Relaxed structures from a DFT study of Zn on Si's site next to a vacancy of Si in Si (Fd-3m)

They can include metastable forms and reference structures, such as a clean host or a free molecule. Learned potentials proposed many of the starting structures, and made any amorphous part.

A periodic cell (Si254Zn), relaxed in r2SCAN:
255
Lattice="-10.8885 10.8885 10.8885 10.8885 -10.8885 10.8885 10.8885 10.8885 -10.8885" pbc="T T T"
Si 8.17 10.889 -8.17
Si 6.807 9.531 -6.808
Si 10.89 5.446 -5.448
Si 8.17 8.167 -5.447
Si 9.531 4.086 -4.085
Si 14.976 4.089 -4.083
Si 6.81 6.806 -4.086
Si 12.253 6.809 -4.085
Si 4.083 9.533 -4.085
Si 9.533 9.531 -4.083
Si 6.805 12.255 -4.088
Si 5.449 2.725 -2.724
Si 10.892 2.728 -2.722
Si 8.172 5.448 -2.722
Si 13.611 5.452 -2.719
Si 5.445 8.169 -2.726
Si 10.896 8.167 -2.719
Si 8.167 10.893 -2.726
Si 5.443 13.633 -2.745
Si 9.532 1.367 -1.361
Si 14.974 1.365 -1.364
Si 6.811 4.087 -1.361
Si 12.256 4.093 -1.36
Si 4.087 6.807 -1.364
Si 9.537 6.812 -1.36
Si 1.36 9.534 -1.362
Si 6.809 9.529 -1.363
Si 4.084 12.263 -1.375
Si 5.45 0.006 -0.001
Si 10.892 0.005 0
Si 2.725 2.725 -0.002
Si 8.189 2.745 0.001
Si 13.616 2.728 0.001
Si -0.001 5.449 -0.001
Si 5.449 5.448 0
Si 10.944 5.5 0
Si 2.724 8.17 -0.003
Si 8.172 8.171 0.001
Si 5.445 10.895 -0.007
Si 2.72 13.614 -0.008
Si 2.714 19.047 -0.004
Si 12.353 6.908 1.326
Si 9.529 -1.356 1.361
Si 14.971 -1.357 1.362
Si 1.363 1.363 1.357
Si 6.819 1.374 1.359
Si 12.25 1.368 1.363
Si 17.696 1.365 1.358
Si 4.089 4.085 1.361
Si 9.563 4.119 1.359
Si 14.978 4.096 1.354
Si 1.365 6.807 1.36
Si 6.813 6.806 1.363
Si 4.088 9.526 1.362
Si 9.541 9.533 1.354
Si 1.36 12.249 1.354
Si 6.809 12.251 1.358
Si 4.083 14.973 1.355
Si 1.344 17.676 1.354
Si 5.447 -2.719 2.72
Si 10.889 -2.717 2.723
Si 2.725 0.003 2.72
Si 8.17 0.007 2.724
Si 13.603 0.004 2.73
Si 0.003 2.726 2.721
Si 5.452 2.726 2.724
Si 10.896 2.736 2.726
Si 16.331 2.728 2.717
Si 2.727 5.445 2.723
Si 8.18 5.451 2.726
Si 13.629 5.483 2.703
Si 0.003 8.169 2.719
Si 5.448 8.158 2.73
Si 10.928 8.185 2.703
Si 2.724 10.891 2.718
Si 8.172 10.887 2.717
Si -0.005 13.609 2.715
Si 5.445 13.614 2.719
Si 2.721 16.333 2.717
Si 0.001 19.054 2.717
Si 9.529 -4.078 4.083
Si 14.972 -4.079 4.081
Si 1.363 -1.361 4.078
Si 6.805 -1.355 4.084
Si 12.232 -1.355 4.1
Si -1.359 1.365 4.082
Si 4.09 1.361 4.084
Si 9.526 1.371 4.091
Si 14.969 1.368 4.082
Si 1.367 4.084 4.083
Si 6.815 4.081 4.091
Si 12.264 4.11 4.068
Si -1.36 6.809 4.079
Si 4.09 6.788 4.1
Si 9.555 6.82 4.068
Si 1.365 9.527 4.081
Si 6.813 9.525 4.082
Si -1.363 12.254 4.075
Si 4.087 12.251 4.081
Si 1.36 14.973 4.077
Si -1.36 17.693 4.077
Si 5.445 -5.439 5.445
Si 10.89 -5.441 5.442
Si 2.725 -2.72 5.441
Si 8.165 -2.716 5.448
Si 13.61 -2.717 5.443
Si 0.005 0 5.445
Si 16.332 0.005 5.44
Si -2.723 2.728 5.44
Si 2.729 2.72 5.448
Si 13.606 2.736 5.437
Si 0.003 5.446 5.442
Si 10.893 5.448 5.439
Si -2.725 8.167 5.436
Si 2.727 8.165 5.443
Si 8.181 8.162 5.437
Si -0.001 10.889 5.438
Si 5.449 10.888 5.44
Si -2.721 13.612 5.44
Si 2.723 13.614 5.441
Si 5.443 -0.001 5.453
Si 10.858 0.004 5.474
Si 8.157 2.713 5.466
Si 5.448 5.413 5.474
Si 6.81 -4.076 6.807
Si 12.249 -4.078 6.803
Si 4.081 -1.363 6.811
Si 6.791 1.347 6.84
Si 1.369 1.366 6.807
Si 12.241 1.371 6.807
Si -1.359 4.086 6.801
Si 9.528 4.084 6.804
Si 14.973 4.119 6.769
Si -4.085 6.812 6.795
Si 1.367 6.804 6.803
Si 6.815 6.796 6.807
Si 12.264 6.82 6.778
Si -1.362 9.531 6.799
Si 4.089 9.527 6.803
Si 9.563 9.529 6.769
Si 6.811 12.249 6.8
Si -4.081 12.252 6.802
Si 1.362 12.254 6.802
Si 9.477 -1.355 6.855
Si 4.089 4.033 6.855
Si 8.189 10.887 8.143
Si 8.168 -5.441 8.164
Si 13.611 -5.442 8.162
Si 5.444 -2.716 8.18
Si 10.884 -2.716 8.167
Si 2.728 0 8.18
Si 13.608 0.007 8.162
Si 0.004 2.723 8.165
Si 10.866 2.712 8.175
Si -2.723 5.448 8.16
Si 2.729 5.44 8.167
Si 8.157 5.422 8.175
Si 13.606 5.451 8.152
Si -5.446 8.171 8.16
Si 0.003 8.167 8.162
Si 5.452 8.164 8.162
Si 10.896 8.162 8.152
Si -8.161 10.887 8.16
Si -2.719 10.893 8.165
Si 2.725 10.889 8.163
Si 5.449 13.611 8.163
Si 8.068 -0.031 8.264
Si 5.414 2.623 8.264
Si 6.808 -6.803 9.524
Si 12.251 -6.803 9.522
Si 4.088 -4.064 9.528
Si 9.525 -4.076 9.522
Si 1.381 -1.356 9.528
Si 9.493 1.347 9.541
Si -1.358 1.363 9.524
Si 6.791 4.048 9.541
Si -4.083 4.087 9.521
Si 1.369 4.08 9.522
Si 12.241 4.081 9.517
Si -6.808 6.806 9.52
Si -1.359 6.806 9.522
Si 4.09 6.804 9.527
Si 9.526 6.796 9.517
Si -4.081 9.529 9.523
Si 1.363 9.531 9.525
Si 6.819 9.528 9.514
Si -6.803 12.251 9.523
Si 6.648 -1.351 9.684
Si 4.092 1.204 9.684
Si 8.17 -8.166 10.883
Si 5.452 -5.433 10.881
Si 8.152 -2.716 10.888
Si 2.884 -2.561 10.894
Si 0.011 0.007 10.881
Si 10.879 -0.001 10.889
Si 8.068 2.623 10.919
Si -2.721 2.725 10.883
Si 2.728 2.707 10.888
Si -5.445 5.448 10.883
Si 0.005 5.443 10.888
Si 5.443 5.435 10.889
Si 10.858 5.414 10.884
Si -2.719 8.169 10.887
Si 2.725 8.168 10.885
Si 8.17 8.164 10.881
Si -10.885 10.888 10.883
Si 5.45 10.889 10.882
Zn 4.769 -0.675 11.563
Si 9.526 -6.799 12.245
Si 6.804 -4.063 12.244
Si 6.648 1.204 12.24
Si 1.381 1.36 12.244
Si 9.477 4.033 12.243
Si -1.355 4.082 12.245
Si -4.081 6.807 12.245
Si 1.363 6.809 12.249
Si 6.805 6.804 12.243
Si -6.806 9.526 12.245
Si 9.529 9.527 12.244
Si 9.521 -1.364 12.251
Si 4.081 4.077 12.251
Si 5.439 -2.561 13.449
Si 2.884 -0.006 13.448
Si 8.163 -5.436 13.61
Si 8.152 0 13.604
Si 0.008 2.719 13.609
Si 5.444 2.707 13.604
Si -2.718 5.447 13.609
Si 2.725 5.446 13.608
Si 8.165 5.44 13.604
Si 5.447 8.168 13.607
Si 4.117 -3.98 14.868
Si 1.464 -1.327 14.868
Si 6.804 -6.796 14.964
Si 6.804 -1.356 14.951
Si -1.351 1.359 14.964
Si 4.088 1.36 14.951
Si -4.078 4.086 14.97
Si 1.365 4.084 14.968
Si 6.81 4.08 14.964
Si -6.805 6.807 14.967
Si 5.444 -5.389 16.277
Si 2.741 -2.704 16.293
Si 0.056 0 16.277
Si 5.452 0.007 16.321
Si -2.716 2.721 16.329
Si 2.723 2.719 16.324
Si 5.445 5.443 16.327
Si 4.089 -1.355 17.68
Si 1.368 1.359 17.684
Si -1.358 4.085 17.69
Si 4.087 4.082 17.687
Si 0.004 2.721 19.048
Si 1.362 -1.364 20.408
Si -1.357 1.361 20.409

A periodic cell (Si254Zn), relaxed in HSE06:
255
Lattice="-10.8781 10.8781 10.8781 10.8781 -10.8781 10.8781 10.8781 10.8781 -10.8781" pbc="T T T"
Si 12.233 9.515 -6.801
Si 8.156 8.155 -5.442
Si 5.439 10.877 -5.44
Si 14.958 4.08 -4.078
Si 6.797 6.795 -4.082
Si 12.235 6.798 -4.081
Si 4.078 9.52 -4.079
Si 9.517 9.516 -4.081
Si 6.798 12.24 -4.078
Si 5.437 2.719 -2.721
Si 10.876 2.721 -2.72
Si 8.157 5.439 -2.721
Si 13.595 5.442 -2.716
Si 5.44 8.157 -2.72
Si 10.877 8.159 -2.72
Si 8.161 10.877 -2.716
Si 5.435 13.601 -2.721
Si 4.079 1.36 -1.36
Si 9.516 1.362 -1.36
Si 6.799 4.08 -1.359
Si 12.239 4.083 -1.357
Si 4.08 6.797 -1.36
Si 9.519 6.8 -1.359
Si 6.802 9.52 -1.357
Si 12.232 9.514 -1.352
Si 4.076 12.242 -1.362
Si 5.439 0.002 0.001
Si 10.878 -0.001 -0.001
Si 2.721 2.72 0.001
Si 8.159 2.723 0.003
Si 13.599 2.718 -0.001
Si 19.037 2.717 -0.004
Si 5.442 5.441 0.003
Si 10.875 5.445 0.005
Si 2.718 8.159 -0.001
Si 8.164 8.157 0.005
Si 5.437 10.88 -0.001
Si 2.715 13.618 -0.02
Si 5.435 16.319 -0.004
Si 1.358 12.249 1.349
Si 4.078 -1.36 1.359
Si 9.517 -1.359 1.36
Si 1.359 1.359 1.359
Si 6.8 1.363 1.362
Si 12.237 1.361 1.36
Si 17.678 1.358 1.356
Si 4.082 4.081 1.362
Si 9.522 4.086 1.363
Si 14.957 4.079 1.359
Si 1.36 6.798 1.36
Si 6.805 6.803 1.363
Si 12.241 6.816 1.364
Si 4.079 9.518 1.36
Si 9.534 9.522 1.364
Si 6.798 12.238 1.359
Si 4.076 14.96 1.356
Si 1.354 17.676 1.355
Si 5.439 -2.719 2.72
Si 10.878 -2.72 2.719
Si 2.722 0.004 2.721
Si 8.159 0.003 2.722
Si 13.6 -0.002 2.716
Si 19.037 -0.003 2.717
Si -0.001 2.721 2.72
Si 5.458 2.74 2.723
Si 10.88 2.723 2.723
Si 16.317 2.718 2.717
Si 2.721 5.44 2.722
Si 13.602 5.447 2.714
Si 8.21 5.492 2.722
Si -0.002 8.159 2.719
Si 5.442 8.161 2.723
Si 11.029 8.31 2.727
Si 2.717 10.882 2.716
Si 8.166 10.883 2.714
Si -0.005 13.599 2.715
Si 5.437 13.598 2.717
Si 2.716 16.318 2.717
Si -0.011 19.026 2.718
Si 9.517 -4.078 4.081
Si 6.797 -1.357 4.081
Si 12.234 -1.358 4.083
Si 17.675 -1.362 4.076
Si -1.362 1.36 4.078
Si 4.089 1.371 4.08
Si 9.516 1.364 4.084
Si 14.956 1.361 4.079
Si 1.362 4.079 4.081
Si 6.831 4.112 4.079
Si 12.241 4.09 4.075
Si -1.359 6.798 4.081
Si 4.083 6.798 4.084
Si 9.614 6.896 4.051
Si 1.361 9.515 4.083
Si 6.809 9.522 4.075
Si -1.364 12.236 4.076
Si 4.079 12.237 4.079
Si 1.356 14.957 4.076
Si -1.381 17.657 4.075
Si 5.44 -5.439 5.44
Si 10.877 -5.439 5.439
Si 2.719 -2.719 5.44
Si 8.156 -2.717 5.442
Si 13.597 -2.72 5.438
Si 0 0 5.44
Si 5.44 0.005 5.443
Si 10.867 0.001 5.449
Si -2.721 2.721 5.441
Si 2.723 2.721 5.443
Si 8.162 2.73 5.445
Si 13.593 2.723 5.436
Si 0.001 5.437 5.442
Si 5.449 5.443 5.445
Si 10.892 5.473 5.423
Si 2.72 8.148 5.449
Si -2.72 8.159 5.439
Si 8.192 8.174 5.424
Si -0.002 10.879 5.438
Si 5.442 10.875 5.436
Si -2.727 13.593 5.435
Si 2.718 13.599 5.439
Si -0.004 16.315 5.436
Si 12.265 6.896 6.702
Si 9.614 9.547 6.702
Si 6.797 -4.076 6.802
Si 12.235 -4.078 6.799
Si 4.076 -1.356 6.802
Si 9.498 -1.356 6.818
Si 1.362 1.357 6.802
Si 6.794 1.366 6.809
Si 12.232 1.364 6.8
Si -1.358 4.078 6.802
Si 4.085 4.075 6.809
Si 9.529 4.103 6.787
Si 14.953 4.086 6.794
Si -4.081 6.8 6.797
Si 1.363 6.779 6.818
Si 6.821 6.81 6.787
Si -1.359 9.516 6.799
Si 4.083 9.514 6.8
Si -4.086 12.24 6.793
Si 1.36 12.238 6.799
Si 6.805 12.234 6.794
Si -1.364 14.956 6.796
Si 13.594 5.492 8.106
Si 10.893 8.174 8.124
Si 8.21 10.876 8.106
Si 8.157 -5.438 8.159
Si 13.595 -5.442 8.155
Si 5.434 -2.716 8.165
Si 10.874 -2.717 8.16
Si 2.715 -0.004 8.169
Si 8.125 0.001 8.191
Si 13.594 0.003 8.157
Si 0.003 2.715 8.165
Si 5.427 2.708 8.181
Si 10.871 2.73 8.154
Si -2.72 5.438 8.159
Si 2.719 5.406 8.191
Si 8.16 5.441 8.156
Si -5.445 8.157 8.153
Si 0.002 8.155 8.16
Si 5.449 8.152 8.154
Si -2.724 10.877 8.155
Si 2.721 10.876 8.157
Si 5.442 13.595 8.157
Si 6.799 -6.799 9.517
Si 12.239 -6.802 9.514
Si 4.08 -4.074 9.524
Si 9.514 -4.076 9.519
Si 12.235 -1.357 9.519
Si -1.355 1.362 9.524
Si 9.507 1.367 9.522
Si -4.081 4.08 9.517
Si 6.796 4.078 9.52
Si 12.237 4.112 9.485
Si -6.803 6.803 9.511
Si -1.358 6.795 9.519
Si 4.085 6.788 9.522
Si 9.529 6.81 9.495
Si -4.083 9.52 9.514
Si 1.362 9.516 9.519
Si 6.831 9.518 9.485
Si 4.082 12.236 9.516
Si 6.745 -1.357 9.57
Si 4.063 1.345 9.552
Si 1.361 4.027 9.571
Si 5.437 -5.438 10.879
Si 10.875 -5.439 10.876
Si 2.715 -2.715 10.894
Si 8.151 -2.716 10.882
Si 0.003 -0.004 10.894
Si 10.873 0.005 10.876
Si -2.719 2.719 10.879
Si 8.134 2.708 10.889
Si 0.003 5.432 10.882
Si 5.427 5.416 10.889
Si 10.871 5.443 10.867
Si -8.163 8.161 10.874
Si -2.721 8.157 10.876
Si 2.723 8.154 10.876
Si 8.162 8.152 10.867
Si 5.458 10.874 10.858
Si 5.341 -0.028 10.975
Si 2.69 2.623 10.975
Si 9.516 -6.799 12.236
Si 6.792 -4.074 12.236
Si 9.514 -1.356 12.24
Si -1.355 4.074 12.236
Si 9.507 4.075 12.231
Si -4.08 6.797 12.236
Si 1.362 6.795 12.24
Si 6.794 6.788 12.231
Si 4.089 9.517 12.227
Si 9.516 9.514 12.233
Si 6.764 1.344 12.253
Si 4.063 4.045 12.253
Si 3.927 -1.353 12.389
Si 1.366 1.209 12.389
Si 8.154 -5.436 13.599
Si 5.422 -2.715 13.601
Si 8.147 -0.003 13.601
Si 5.341 2.623 13.626
Si 0.003 2.703 13.601
Si -2.717 5.436 13.599
Si 2.715 5.429 13.601
Si 8.125 5.406 13.597
Si 5.44 8.154 13.593
Zn 2.039 -0.679 14.277
Si 6.795 -6.795 14.955
Si 4.074 -4.063 14.953
Si 6.79 -1.364 14.962
Si 3.927 1.209 14.95
Si -1.344 1.356 14.953
Si 6.746 4.027 14.955
Si -4.077 4.076 14.955
Si 1.354 4.072 14.962
Si -6.8 6.798 14.956
Si 4.076 6.796 14.954
Si 2.711 -2.568 16.166
Si 0.15 -0.007 16.166
Si 5.433 -5.433 16.319
Si 5.422 -0.004 16.313
Si -2.715 2.714 16.319
Si 2.714 2.703 16.313
Si 5.434 5.432 16.313
Si 4.074 -1.356 17.66
Si 1.363 1.356 17.66
Si -1.359 4.078 17.676
Si 4.08 4.074 17.671
Si 2.723 0.005 19.029
Si -0.003 2.714 19.031
Si 1.363 -1.356 20.386
Si -1.356 1.356 20.389
Si 0.002 -0.003 21.753

A periodic cell (Si254Zn, charge -1, net moment 1 μB), relaxed in r2SCAN:
255
Lattice="-10.8885 10.8885 10.8885 10.8885 -10.8885 10.8885 10.8885 10.8885 -10.8885" pbc="T T T"
Si 9.528 9.529 -9.53
Si 10.896 8.175 -8.167
Si 8.167 10.891 -8.167
Si 9.539 6.816 -6.806
Si 10.893 5.449 -5.443
Si 8.164 8.168 -5.449
Si 9.533 4.088 -4.079
Si 14.971 4.089 -4.078
Si 6.803 6.806 -4.085
Si 12.249 6.809 -4.079
Si 9.52 9.53 -4.086
Si 6.793 12.258 -4.1
Si 5.447 2.723 -2.725
Si 10.893 2.724 -2.718
Si 16.336 2.727 -2.721
Si 2.727 5.441 -2.726
Si 8.164 5.446 -2.721
Si 13.61 5.454 -2.713
Si 5.443 8.168 -2.723
Si 10.882 8.167 -2.722
Si 8.148 10.895 -2.74
Si 5.44 13.636 -2.749
Si 2.719 16.326 -2.72
Si 9.539 1.361 -1.35
Si 14.975 1.366 -1.358
Si 6.803 4.082 -1.36
Si 12.249 4.088 -1.357
Si 4.082 6.804 -1.363
Si 9.522 6.807 -1.36
Si 1.364 9.527 -1.364
Si 6.803 9.53 -1.365
Si 9.506 12.246 -1.381
Si 4.085 12.263 -1.376
Si 1.361 14.964 -1.358
Si 12.237 9.522 -1.349
Si 10.896 0 0.008
Si 16.333 0.001 0.003
Si 2.723 2.718 -0.005
Si 8.164 2.719 0.001
Si 13.613 2.729 0.003
Si 0.006 5.438 -0.005
Si 5.443 5.444 0.001
Si 10.884 5.447 0
Si 2.725 8.166 0
Si 8.164 8.17 0.003
Si 0.004 10.885 0.001
Si 5.445 10.896 -0.006
Si 10.866 10.9 -0.023
Si 2.725 13.609 0.001
Si 2.718 19.054 -0.005
Si 4.078 -1.361 1.36
Si 9.528 -1.363 1.363
Si 14.966 -1.362 1.361
Si 1.353 1.368 1.359
Si 6.802 1.356 1.361
Si 12.252 1.365 1.366
Si 17.695 1.366 1.36
Si 4.082 4.079 1.361
Si 9.521 4.082 1.363
Si 14.971 4.099 1.359
Si 1.364 6.802 1.36
Si 6.803 6.803 1.363
Si 12.241 6.822 1.354
Si -1.36 9.53 1.363
Si 4.086 9.528 1.361
Si 9.531 9.527 1.359
Si 1.365 12.248 1.361
Si 6.807 12.252 1.359
Si 4.086 14.974 1.36
Si 1.358 17.691 1.36
Si 5.444 -2.719 2.722
Si 2.717 0.005 2.722
Si 8.167 0 2.725
Si 13.605 0 2.727
Si -0.011 2.735 2.72
Si 5.437 2.712 2.725
Si 10.89 2.729 2.726
Si 16.329 2.732 2.716
Si 2.723 5.44 2.725
Si 8.149 5.427 2.728
Si 13.612 5.474 2.71
Si 10.867 8.145 2.732
Si 0.004 8.168 2.719
Si 5.445 8.16 2.73
Si -2.697 10.905 2.739
Si 2.726 10.89 2.723
Si 8.169 10.886 2.719
Si 0.009 13.616 2.723
Si 5.447 13.613 2.722
Si -2.706 16.347 2.724
Si 2.727 16.337 2.722
Si 12.26 9.475 4.049
Si 4.086 -4.08 4.087
Si 1.364 -1.356 4.087
Si 6.806 -1.362 4.088
Si 12.241 -1.363 4.09
Si 17.69 -1.36 4.077
Si -1.362 1.367 4.084
Si 4.079 1.355 4.089
Si 9.526 1.363 4.089
Si 14.968 1.368 4.077
Si 1.36 4.082 4.087
Si 6.793 4.067 4.091
Si 12.255 4.101 4.077
Si -1.367 6.813 4.076
Si 4.085 6.791 4.096
Si 9.507 6.787 4.079
Si 1.365 9.528 4.082
Si 6.807 9.526 4.085
Si -1.341 12.261 4.095
Si 4.087 12.252 4.085
Si -4.058 14.992 4.082
Si 1.367 14.977 4.084
Si 5.448 -5.443 5.449
Si 8.166 -2.727 5.449
Si 13.612 -2.727 5.44
Si 16.325 0.003 5.434
Si -2.73 2.736 5.435
Si 13.607 2.732 5.437
Si -0.005 5.448 5.439
Si 10.885 5.445 5.445
Si -2.737 8.177 5.42
Si 2.725 8.168 5.443
Si 8.164 8.159 5.447
Si 13.6 8.163 5.434
Si 0.01 10.89 5.449
Si 5.447 10.889 5.446
Si 10.912 10.856 5.411
Si 2.725 13.614 5.447
Si -5.442 16.33 5.444
Si 2.724 -2.719 5.45
Si 0.001 0.004 5.45
Si 5.441 -0.006 5.453
Si 10.876 -0.001 5.457
Si 2.719 2.716 5.454
Si 8.158 2.713 5.458
Si 5.44 5.418 5.47
Si -5.413 10.915 5.46
Si -2.714 13.617 5.45
Si 6.803 -4.08 6.817
Si 12.251 -4.092 6.797
Si 4.082 -1.363 6.821
Si 9.509 -1.364 6.827
Si 14.97 -1.361 6.801
Si 6.796 1.349 6.827
Si 1.366 1.356 6.821
Si 12.248 1.365 6.804
Si 4.082 4.045 6.845
Si -1.363 4.086 6.801
Si 9.525 4.079 6.808
Si 14.971 4.123 6.767
Si -4.091 6.818 6.786
Si 1.361 6.809 6.797
Si 6.803 6.798 6.811
Si 12.26 6.795 6.805
Si -1.368 9.53 6.795
Si 4.086 9.527 6.808
Si 9.533 9.53 6.796
Si -4.058 12.249 6.826
Si 1.367 12.251 6.811
Si 6.811 12.253 6.804
Si 8.173 -5.448 8.162
Si 5.441 -2.723 8.187
Si 10.894 -2.727 8.161
Si 2.722 -0.011 8.194
Si 8.136 -0.011 8.205
Si 13.612 0.003 8.162
Si -0.004 2.723 8.167
Si 5.429 2.654 8.235
Si 10.883 2.717 8.17
Si 2.719 5.447 8.16
Si 8.159 5.431 8.174
Si -2.729 5.452 8.153
Si -5.451 8.175 8.154
Si -0.005 8.166 8.159
Si 5.444 8.163 8.171
Si 10.89 8.162 8.157
Si -2.705 10.891 8.181
Si 2.727 10.889 8.171
Si 8.169 10.886 8.163
Si 6.803 -6.793 9.531
Si 12.252 -6.813 9.518
Si 9.539 -4.089 9.521
Si 9.521 1.354 9.535
Si -4.086 4.09 9.519
Si 1.371 4.084 9.517
Si 6.796 4.063 9.54
Si -6.806 6.808 9.521
Si -1.361 6.802 9.523
Si 4.083 6.8 9.53
Si 9.527 6.801 9.524
Si -4.082 9.525 9.524
Si 1.359 9.527 9.525
Si 6.806 9.529 9.527
Si -6.806 12.245 9.52
Si 4.061 -4.058 9.551
Si 6.762 -1.367 9.598
Si 4.084 1.255 9.648
Si 8.166 -8.161 10.883
Si 5.441 -5.422 10.888
Si 2.719 -2.691 10.913
Si 8.183 -2.731 10.88
Si -2.724 2.725 10.881
Si 2.711 2.712 10.884
Si 8.148 2.696 10.9
Si -5.445 5.449 10.884
Si 0.001 5.435 10.884
Si 5.437 5.432 10.897
Si 10.883 5.436 10.888
Si -2.722 8.165 10.886
Si 2.718 8.162 10.887
Si 8.167 8.165 10.887
Si -5.446 10.885 10.884
Si 5.375 -0.181 11.117
Si 9.51 -6.784 12.247
Si 6.763 -4.014 12.244
Si 1.37 1.327 12.196
Si 1.36 6.797 12.25
Si 6.806 6.802 12.246
Si 6.784 1.329 12.278
Si -1.356 4.074 12.252
Si 4.085 4.06 12.257
Si 9.519 4.072 12.253
Si -4.083 6.806 12.25
Si 5.382 -2.494 13.434
Si 8.137 -5.406 13.6
Si 0.023 2.689 13.577
Si 5.474 2.737 13.637
Si -2.72 5.442 13.608
Si 2.723 5.431 13.607
Si -0.001 8.161 13.612
Si 5.442 8.163 13.607
Zn 2.698 0.051 13.66
Si 4.086 -3.962 14.866
Si 6.788 -1.333 14.944
Si 6.797 -6.784 14.96
Si 4.15 1.345 14.957
Si -1.343 1.351 14.961
Si -4.078 4.083 14.975
Si 1.371 4.052 14.959
Si -1.359 6.798 14.975
Si 4.083 6.798 14.967
Si 5.43 -5.376 16.265
Si -2.709 2.713 16.323
Si 2.759 2.694 16.305
Si 0.012 5.425 16.32
Si 4.086 -1.354 17.671
Si 1.371 1.349 17.662
Si -1.356 4.077 17.687
Si 4.079 4.076 17.686
Si 2.723 -0.003 19.041
Si 0.012 2.71 19.035
Si 1.36 -1.361 20.408
Si -1.358 1.365 20.408
Si -0.001 0.001 21.771
